Relaxed structures: Ccce AuSn4(010) on Fm-3m TaN(100)

1 cell of AuSn4(010) on 4 of TaN(100), with [100] along [011]; the film is strained by −4.8% and −5.0% in the plane and +5.9% along its normal. The learned potential PET-MAD placed the film on the substrate, for up to three pairs of terminations. DFT then relaxed up to 6 Å on each side of the interface, with the rest of the substrate held and the rest of the film rigid, and the same atoms of each slab alone.

The interface (4 Au, 24 N, 16 Sn and 24 Ta atoms), relaxed in r2SCAN+rVV10:
68
Lattice="6.2063 0 0 0 6.2063 0 0 0 38.4" pbc="T T F"
N 2.826 3.003 7.036
N 5.929 3.003 7.036
N 2.826 6.106 7.036
N 5.929 6.106 7.036
Ta 1.272 1.448 7.397
Ta 4.376 1.448 7.397
Ta 1.272 4.551 7.397
Ta 4.376 4.551 7.397
Ta 2.865 3.025 9.322
Ta 5.969 3.025 9.322
Ta 2.865 6.128 9.322
Ta 5.969 6.128 9.322
N 1.314 1.476 9.573
N 4.418 1.476 9.573
N 1.314 4.58 9.573
N 4.418 4.58 9.573
N 2.802 3.011 11.577
N 5.905 3.011 11.577
N 2.802 6.114 11.577
N 5.905 6.114 11.577
Ta 1.259 1.462 11.788
Ta 4.362 1.462 11.788
Ta 1.259 4.565 11.788
Ta 4.362 4.565 11.788
Ta 5.92 0.041 13.829
Ta 5.924 2.855 13.822
Ta 2.829 3.186 13.801
Ta 2.831 5.927 13.798
N 4.189 1.442 13.919
N 1.459 1.466 13.879
N 1.116 4.545 13.992
N 4.533 4.556 14.006
Ta 1.235 1.304 15.989
N 2.693 2.981 16.047
N 6.057 3.002 16.04
N 2.937 6.135 16.05
Ta 4.385 1.599 16.056
N 5.764 6.12 16.065
Ta 4.38 4.444 16.224
Ta 1.246 4.67 16.219
N 1.27 1.518 18.046
N 4.342 1.432 18.187
Ta 5.798 3.064 18.212
Ta 2.867 3.157 18.23
Ta 2.799 5.998 18.208
Ta 6.034 6.01 18.215
N 1.237 4.445 18.48
N 4.408 4.668 18.52
Au 1.332 1.06 20.461
Sn 5.352 2.398 21.311
Sn 2.543 3.347 21.382
Sn 3.531 6.174 21.531
Sn 0.115 5.17 21.573
Sn 2.327 0.241 24.238
Sn 0.195 2.305 24.175
Sn 3.309 3.321 24.287
Sn 5.435 5.381 24.382
Au 4.402 1.271 25.902
Au 1.301 4.374 25.911
Sn 0.204 0.215 27.584
Sn 2.398 2.335 27.583
Sn 5.486 3.328 27.63
Sn 3.321 5.426 27.628
Sn 0.341 3.127 30.402
Sn 2.253 5.632 30.398
Sn 5.697 0.341 30.467
Sn 3.098 2.207 30.471
Au 4.397 4.377 31.255

The strained slab of Ccce AuSn4(010) alone (4 Au and 16 Sn atoms), relaxed in r2SCAN+rVV10:
20
Lattice="6.2063 0 0 0 6.2063 0 0 0 24" pbc="T T F"
Au 1.346 1.35 6.713
Sn 2.661 3.472 7.541
Sn 0.034 5.433 7.542
Sn 3.455 0.034 7.579
Sn 5.446 2.665 7.581
Sn 2.394 0.313 10.349
Sn 0.297 2.38 10.351
Sn 3.387 3.409 10.415
Sn 5.513 5.49 10.416
Au 4.448 1.346 11.999
Au 1.347 4.449 12.007
Sn 0.251 0.29 13.681
Sn 2.445 2.41 13.68
Sn 5.532 3.403 13.727
Sn 3.367 5.5 13.724
Sn 0.388 3.202 16.498
Sn 2.3 5.707 16.494
Sn 5.744 0.416 16.564
Sn 3.144 2.282 16.568
Au 4.444 4.452 17.352
